Relaxed surfaces of Sn9Ti3O16 (C222)

Miller indices refer to the conventional cell with roughly a = 12.2 Å, b = 12.2 Å, c = 6.0 Å. A slab's termination, or an adsorbate's site, needn't be the most stable one. Unless it was free, the lattice is the bulk crystal's, which may come from another functional.

A (010) slab (32 O, 18 Sn and 6 Ti atoms), relaxed in r2SCAN+U:
56
Lattice="6.0087 0 0 0 12.1247 0 0 0 26.6796" pbc="T T F"
Sn 1.531 1.352 7.897
Sn 4.477 10.772 7.897
O 0 0 8.384
O 3.004 0 8.418
O 4.511 5.892 8.989
O 1.498 6.233 8.989
Sn 4.503 3.146 9.145
Sn 1.506 8.979 9.145
O 1.557 1.367 10.121
Ti 0 6.062 10.068
Ti 3.004 6.062 10.062
O 4.451 10.758 10.121
O 3.015 4.082 10.235
O 2.993 8.043 10.235
O 5.992 4.078 10.251
O 0.017 8.046 10.251
Sn 0 0 10.469
Ti 3.004 0 10.461
O 4.442 1.349 10.505
O 1.567 10.776 10.505
Sn 1.51 3.442 11.516
Sn 4.498 8.683 11.516
O 1.514 5.809 11.564
O 4.495 6.316 11.564
O 3.004 0 12.372
O 0 0 12.492
Sn 4.479 4.96 13.206
Sn 1.53 7.165 13.206
Sn 4.479 1.102 13.474
Sn 1.53 11.022 13.474
O 0 6.062 14.188
O 3.004 6.062 14.308
O 1.514 0.253 15.115
O 4.495 11.871 15.115
Sn 1.51 2.621 15.164
Sn 4.498 9.504 15.164
O 4.442 4.713 16.175
Sn 0 6.062 16.21
Ti 3.004 6.062 16.219
O 1.567 7.411 16.175
O 3.015 1.981 16.445
O 5.992 1.984 16.428
O 0.017 10.141 16.428
O 2.993 10.144 16.445
Ti 0 0 16.611
Ti 3.004 0 16.618
O 1.557 4.696 16.559
O 4.451 7.429 16.559
Sn 4.503 2.916 17.534
Sn 1.506 9.208 17.534
O 4.511 0.17 17.691
O 1.498 11.954 17.691
O 0 6.062 18.295
O 3.004 6.062 18.262
Sn 1.531 4.71 18.782
Sn 4.477 7.415 18.782

A (100) slab (32 O, 18 Sn and 6 Ti atoms), relaxed in r2SCAN+U:
56
Lattice="6.0087 0 0 0 12.1139 0 0 0 26.5701" pbc="T T F"
Sn 4.509 1.346 7.801
Sn 1.5 10.768 7.801
O 0 0 8.299
O 3.004 0 8.294
O 1.563 5.838 8.946
O 4.446 6.276 8.946
Sn 1.529 3.19 9.072
Sn 4.48 8.924 9.072
O 4.503 1.327 10.029
Ti 3.004 6.057 10.034
O 1.506 10.787 10.029
O 0.006 3.982 10.246
Sn 0 6.057 10.215
O 6.003 8.132 10.246
Ti 0 0 10.32
Ti 3.004 0 10.31
O 2.996 4.057 10.253
O 3.013 8.057 10.253
O 1.505 1.277 10.363
O 4.503 10.837 10.363
Sn 4.477 3.271 11.462
Sn 1.531 8.843 11.462
O 4.491 5.783 11.65
O 1.518 6.331 11.65
O 0 0 12.228
O 3.004 0 12.229
Sn 1.513 1.093 13.268
Sn 1.513 4.964 13.302
Sn 4.496 7.15 13.302
Sn 4.496 11.021 13.268
O 0 6.057 14.342
O 3.004 6.057 14.341
O 4.491 0.274 14.92
O 1.518 11.84 14.92
Sn 4.477 2.786 15.108
Sn 1.531 9.328 15.108
O 1.505 4.78 16.207
O 4.503 7.334 16.207
O 2.996 2 16.317
O 0.006 2.075 16.324
Ti 0 6.057 16.25
Ti 3.004 6.057 16.26
O 6.003 10.039 16.324
O 3.013 10.114 16.317
Sn 0 0 16.355
Ti 3.004 0 16.536
O 4.503 4.73 16.541
O 1.506 7.384 16.541
Sn 1.529 2.867 17.498
Sn 4.48 9.247 17.498
O 1.563 0.219 17.624
O 4.446 11.895 17.624
O 0 6.057 18.271
O 3.004 6.057 18.276
Sn 4.509 4.711 18.769
Sn 1.5 7.403 18.769

A (111) slab (48 O, 27 Sn and 9 Ti atoms), relaxed in r2SCAN+U with the first 28 atoms held:
84
Lattice="8.5696 0 0 -0.0076 10.4663 0 0 0 28.6414" pbc="T T F"
O 1.401 2.873 12.27
O 3.272 5.412 12.32
O 2.888 8.098 12.275
O 0.87 0.033 12.499
Sn 7.139 5.07 12.555
Sn 3.031 10.164 12.671
Ti 0 1.725 13.075
Ti 4.281 6.958 13.075
Sn 2.9 3.627 13.544
Sn 7.276 8.968 13.532
O 5.113 8.649 13.728
O 7.514 3.264 13.757
O 7.169 0.577 13.88
O 5.674 5.818 13.874
O 1.456 4.643 14.698
O 2.889 9.822 14.736
O 1.056 1.842 14.755
O 3.449 6.996 14.887
Sn 5.669 1.517 15.023
Sn 1.286 6.703 15.12
Sn 0 3.45 15.535
Ti 4.281 8.683 15.535
Sn 1.43 0.096 16.042
Sn 5.531 5.485 15.951
O 7.7 5.21 16.208
O 5.673 7.544 16.333
O 5.29 10.225 16.284
O 7.113 2.256 16.372
O 3.339 4.79 7.217
O 1.11 9.815 7.356
Sn 6.208 0.748 7.564
O 3.026 2.105 7.599
Sn 3.204 6.791 7.65
O 1.094 6.985 7.774
Ti 3.984 3.468 8.211
Sn 7.204 5.511 8.179
Ti 0.281 8.494 8.248
Sn 2.733 0.215 8.344
O 5.693 2.39 8.674
O 7.145 7.484 8.742
O 7.36 10.21 8.925
O 5.344 5.159 8.995
O 1.438 1.144 9.768
O 3.095 6.442 9.768
O 1.051 8.799 9.929
O 3.336 3.625 9.982
Sn 5.709 8.494 10.031
Sn 1.191 3.201 10.2
Ti 4.386 5.278 10.604
Sn 8.543 10.441 10.608
Sn 5.581 2.029 10.885
Sn 1.556 6.967 11.106
O 7.711 1.761 11.275
O 5.349 6.769 11.41
O 7.118 9.211 11.443
O 5.674 4.012 11.474
O 2.894 1.169 17.114
O 1.424 6.367 17.201
O 3.217 8.839 17.207
O 0.867 3.508 17.42
Sn 7.003 8.674 17.504
Sn 2.997 3.176 17.736
Ti 8.563 5.257 17.956
Ti 4.127 10.367 18.025
Sn 7.303 1.987 18.453
Sn 2.918 7.069 18.532
O 5.176 1.59 18.637
O 7.527 6.767 18.573
O 5.479 9.232 18.848
O 7.261 4.052 18.873
O 1.094 5.382 19.643
O 3.155 10.457 19.589
O 2.731 2.78 19.884
O 1.523 8.099 19.9
Sn 5.841 5.024 20.214
Ti 4.483 1.782 20.394
Sn 8.403 7.061 20.391
Sn 1.317 10.07 20.545
Sn 1.031 3.634 20.765
O 7.654 8.857 20.812
O 5.456 3.144 20.958
Sn 5.513 8.94 20.97
O 5.187 0.465 21.36
O 7.486 5.659 21.391

A (110) slab (32 O, 18 Sn and 6 Ti atoms), relaxed in r2SCAN+U with the first 34 atoms held:
56
Lattice="6.0087 0 0 0 8.5696 0 0 0 33.3132" pbc="T T F"
O 3.004 1.401 11.654
O 0 1.456 11.709
Sn 1.51 5.531 11.679
O 0 5.674 13.144
O 3.004 5.673 13.145
Sn 1.528 1.286 13.153
Sn 4.499 7.139 13.289
O 1.505 3.449 13.527
O 4.503 3.272 13.704
Ti 0 4.281 14.536
Ti 3.004 4.281 14.536
O 4.503 5.29 15.369
O 1.505 5.113 15.546
Sn 4.499 1.423 15.784
O 0 2.888 15.929
O 3.004 2.889 15.927
Sn 1.528 7.276 15.92
Sn 1.51 3.031 17.394
O 0 7.106 17.363
O 3.004 7.161 17.419
Sn 4.48 5.662 17.533
O 1.562 0.862 17.766
O 4.447 1.048 17.952
Sn 0 8.562 18.821
Ti 3.004 8.562 18.821
O 4.447 7.506 19.69
O 1.562 7.692 19.876
Sn 4.48 2.893 20.109
O 3.004 1.393 20.223
Sn 1.51 5.524 20.249
O 0 1.449 20.279
Sn 1.528 1.278 21.723
O 0 5.667 21.714
O 3.004 5.666 21.715
Sn 1.531 7.938 7.503
O 0.013 7.195 8.734
O 3.004 7.239 8.781
O 1.558 0.79 9.131
Sn 4.474 5.881 9.247
O 4.459 1.035 9.514
Ti 3.027 0.144 10.165
Sn 0.023 0.008 10.286
O 4.487 7.314 11.009
O 1.556 7.679 11.334
Sn 4.487 2.887 11.494
Sn 4.497 7.124 21.892
O 1.513 3.417 22.085
O 4.498 3.081 22.357
Ti 2.997 4.35 23.141
Ti 6 4.356 23.135
O 4.506 5.243 23.8
Sn 4.502 1.625 24.077
O 1.496 5.04 24.149
O 0.002 2.948 24.572
O 3.002 2.956 24.585
Sn 1.494 3.659 25.819

A (021) slab (48 O, 27 Sn and 9 Ti atoms), relaxed in r2SCAN+U with the first 28 atoms held:
84
Lattice="10.4663 0 0 -3.4434 9.8836 0 0 0 27.0308" pbc="T T F"
Sn 3.361 8.923 11.616
O 8.506 1.239 11.735
O 5.82 0.885 11.886
Ti 6.961 2.491 11.886
O 8.102 4.096 11.886
Sn 0.006 7.432 11.886
O 5.271 3.538 12.038
Sn 3.754 1.207 12.157
O -2.866 9.473 12.623
Sn 1.936 4.661 12.887
O -1.755 7.014 12.902
Sn -0.175 1.525 12.981
O -0.026 9.125 13.088
O 1.199 6.585 13.338
Sn 8.435 5.006 13.759
O 6.923 2.671 13.872
O 4.096 2.112 14.019
Ti 5.236 3.716 14.019
O 6.376 5.321 14.019
Ti -1.719 8.658 14.019
O 3.695 4.965 14.166
Sn 5.402 7.161 14.279
O 9.274 0.847 14.701
O 1.609 0.526 14.951
Sn 1.504 7.769 15.057
O 7.207 8.083 15.136
Sn 7.214 0.911 15.151
O -0.572 7.843 15.415
Sn 7.593 6.905 7.386
Sn 3.401 4.879 7.478
O 6.046 8.202 7.687
O 1.188 1.559 7.796
Sn 3.971 8.589 7.812
O -1.886 8.655 7.765
O 8.877 0.946 7.894
Ti 0.123 0.16 7.986
O 0.596 7.101 8.415
Sn 5.58 2.198 8.452
O 1.679 4.568 8.614
O 3.426 6.623 8.71
Sn -0.041 9.001 8.81
O 4.578 3.9 8.982
Sn 1.349 2.689 9.579
Ti 1.692 6.257 9.574
Ti 8.64 1.273 9.707
O -0.757 2.958 9.696
O 4.044 9.54 9.703
O -0.083 0.263 9.833
O 7.038 2.475 9.879
Sn -1.633 4.797 10.035
O -1.155 8.364 10.483
Sn 4.879 5.245 10.705
O 1.619 7.976 10.72
O 0.129 5.645 10.839
Sn 7.255 8.29 10.97
O 2.873 5.373 11.145
Sn 3.316 1.454 15.867
O 5.101 3.65 16.09
Sn 10.392 0.008 16.164
Ti 3.622 4.903 16.194
O 4.644 6.57 16.167
O 2.364 3.308 16.251
O 1.87 5.983 16.257
O 7.617 2.267 16.607
Sn 0.331 3.728 16.762
O 5.176 9.436 17.071
Sn -1.463 7.248 17.233
O -0.105 1.689 17.522
O -2.298 9.183 17.673
Sn 5.982 2.609 17.759
O 3.594 5.203 18.085
Ti 1.801 6.292 18.076
Sn 5.053 7.484 18.068
O 0.478 7.621 18.109
O 6.363 0.568 18.175
Ti 8.303 1.214 18.365
O 1.105 4.655 18.618
O 4.32 2.541 18.772
O 2.997 7.636 18.766
O 7.531 2.723 19.075
Sn 0.846 0.724 19.234
Sn 1.696 9.225 19.285
O 9.31 0.447 19.636
Sn 3.109 3.884 19.657

A (201) slab (48 O, 27 Sn and 9 Ti atoms), relaxed in r2SCAN+U with the first 35 atoms held:
84
Lattice="10.4663 0 0 3.4559 9.8793 0 0 0 28.6075" pbc="T T F"
O 5.82 4.13 11.618
O 8.506 4.44 11.847
Sn 11.884 7.038 11.853
Sn 3.754 4.059 12.032
O 7.144 6.666 12.023
O 9.826 6.973 12.256
Sn 10.291 3.507 12.722
O 1.609 1.303 12.853
Sn 0 0 13.004
O 9.274 1.681 13.004
Ti 6.961 4.94 13.004
O 4.648 8.199 13.004
O 12.161 8.791 13.155
Sn 7.214 1.323 13.286
O 4.096 2.907 13.753
O 5.271 5.337 13.985
Sn 8.851 7.676 13.976
Sn 3.355 0.985 14.155
O 6.923 3.316 14.161
O 8.102 5.749 14.391
Sn 4.953 7.311 14.893
O 7.594 0.392 15.138
Ti 5.236 3.716 15.138
O 2.878 7.039 15.138
Ti 12.197 8.655 15.138
O 3.424 9.695 15.071
O 10.657 7.401 15.205
Sn 1.936 5.17 15.383
O 2.37 1.682 15.885
O 5.057 1.992 16.115
Sn 8.435 4.59 16.121
Sn 10.771 1.611 16.3
O 3.695 4.218 16.291
O 6.376 4.525 16.524
Sn 6.841 1.059 16.99
O 9.697 6.847 7.392
Sn 7.623 6.78 7.867
O 2.304 3.999 8.368
O 4.482 0.856 8.572
Sn 3.641 2.628 8.736
O 5.214 3.805 8.723
Sn 10.886 3.355 8.762
O 1.597 1.478 8.976
Ti 10.331 7.281 8.984
Sn 9.202 0.24 9.436
O 7.655 5.352 9.437
O 8.641 7.772 9.654
Sn 6.821 3.411 9.841
O 11.661 8.349 9.853
O 10.389 5.802 9.994
Sn 4.838 0.111 10.443
Ti 1.749 1.287 10.783
O 3.46 2.277 10.823
O 11.033 2.87 10.877
Ti 8.647 6.072 10.938
O 6.288 9.491 10.85
O 3.56 9.871 10.936
Sn 5.369 7.632 11.095
O 12.095 8.754 17.072
Ti 3.452 2.511 17.276
O 11.63 5.71 17.294
Sn 10.524 7.458 17.294
O 9.313 9.106 17.276
O 8.641 6.401 17.383
Sn 7.262 8.761 17.581
O 0.644 0.355 17.918
O 3.799 0.852 18.297
O 1.907 2.719 18.326
Sn 5.367 5.202 18.256
Sn 3.489 8.373 18.545
O 4.625 3.301 18.722
Ti 8.543 6.238 19.246
O 7.158 5.087 19.349
O 10.433 7.041 19.28
Sn 11.738 5.292 19.387
Ti 1.572 1.227 19.487
O 7.663 7.923 19.596
O 9.714 4.647 19.708
Sn 4.944 1.634 19.942
O 4.915 9.144 19.976
Sn 8.855 2.848 20.086
O 10.658 1.942 20.347
O 3.058 1.141 20.758
Sn 6.508 8.853 21.211

A (131) slab (64 O, 36 Sn and 12 Ti atoms), relaxed in r2SCAN+U with the first 56 atoms held:
112
Lattice="10.4663 0 0 -3.5733 13.0516 0 0 0 29.7372" pbc="T T F"
O 6.861 11.06 11.849
O 7.54 8.042 11.907
O -0.1 7.561 12.23
Sn 0 0 12.432
Ti -1.787 6.526 12.432
O 4.021 10.882 12.402
O 2.872 2.169 12.461
O 7.138 5.297 12.701
Sn 3.268 8.936 12.696
O 0.184 2.034 12.803
Sn 4.947 2.357 12.776
O -0.647 5.01 12.956
Sn 1.412 5.392 13.099
Sn -0.219 11.731 13.175
Sn 8.845 3.185 13.312
Sn 7.197 9.506 13.372
O -1.203 9.899 13.522
Sn 3.641 12.518 13.675
O -1.965 12.947 13.739
Sn 5.38 6.003 13.811
O 1.483 9.613 13.781
Ti 1.725 1.855 14.047
O 4.642 4.037 14.014
Ti -0.062 8.381 14.047
O 5.7 12.725 14.08
O -1.752 7.342 14.246
O 1.689 3.774 14.565
O 1.079 6.864 14.572
O 3.418 1.719 15.08
O 0.523 11.753 15.138
O 3.35 11.272 15.46
O 0.578 1.541 15.633
Sn 3.45 3.711 15.662
O 6.321 5.88 15.692
Ti 1.663 10.237 15.662
O 0.121 9.008 15.931
Sn 6.718 12.647 15.927
O 3.634 5.744 16.034
Sn 8.397 6.068 16.006
O 2.803 8.72 16.186
Sn 4.861 9.103 16.329
Sn 6.804 2.39 16.405
Sn 1.829 6.896 16.542
Sn 3.754 0.165 16.602
O 5.82 0.558 16.752
Sn 0.197 3.177 16.905
O 8.506 0.273 17.012
O 5.058 3.606 16.97
Sn -1.637 9.714 17.041
O 8.092 7.748 17.244
O 2.257 3.384 17.311
Ti 5.174 5.566 17.277
Ti 3.388 12.092 17.277
O 1.698 11.052 17.476
O 5.138 7.485 17.796
O 4.529 10.574 17.802
O 4.208 9.477 7.601
Sn 4.815 11.418 7.634
O 4.162 4.085 8.661
O 6.976 3.702 9.154
O 6.249 11.338 9.235
O 2.639 7.233 9.286
Sn 3.455 9.054 9.347
O 6.389 1.166 9.439
Ti 5.249 2.908 9.403
O 3.635 11.277 9.509
Sn 8.368 1.931 9.644
O 3.88 1.498 9.836
Sn 6.799 7.935 9.939
Sn 1.455 12.791 9.912
Sn -2.31 11.271 10.008
Sn 3.726 5.5 10.17
O 5.77 6.148 10.224
Sn 0.607 7.927 10.197
Sn 1.996 2.174 10.531
O 8.468 5.962 10.615
O 5.023 9.13 10.612
O 1.253 0.165 10.806
Ti 7.104 4.736 10.754
Ti 5.01 11.26 10.792
O 2.072 9.262 10.883
O 5.281 3.648 11.111
O 8.738 0.015 11.285
O 8.137 3.128 11.356
O 7.492 2.438 18.339
O 6.796 5.425 18.309
O -0.108 1.896 18.582
O 3.939 5.361 18.831
Sn 6.99 7.379 18.895
Ti 8.528 0.859 18.962
O -0.644 9.707 19.033
O 3.584 12.639 19.094
Sn 3.143 3.415 19.238
O 6.996 9.454 19.278
Sn 0.755 11.178 19.372
O 6.245 12.484 19.464
Sn 3.851 7.226 19.715
Sn 0.01 5.911 19.788
Sn 5.143 10.759 19.814
Sn -2.2 12.981 19.78
O 1.251 4.083 19.9
Sn 7.207 3.688 19.993
O 9.205 4.385 20.179
O -1.957 7.194 20.213
Ti -0.08 2.681 20.273
O 8.651 1.871 20.532
O 5.762 7.135 20.53
Ti -2.068 9.605 20.535
O -2.031 11.296 20.976
O 0.955 1.482 21.083
Sn 7.348 6.94 22.044
O 7.901 8.888 22.106
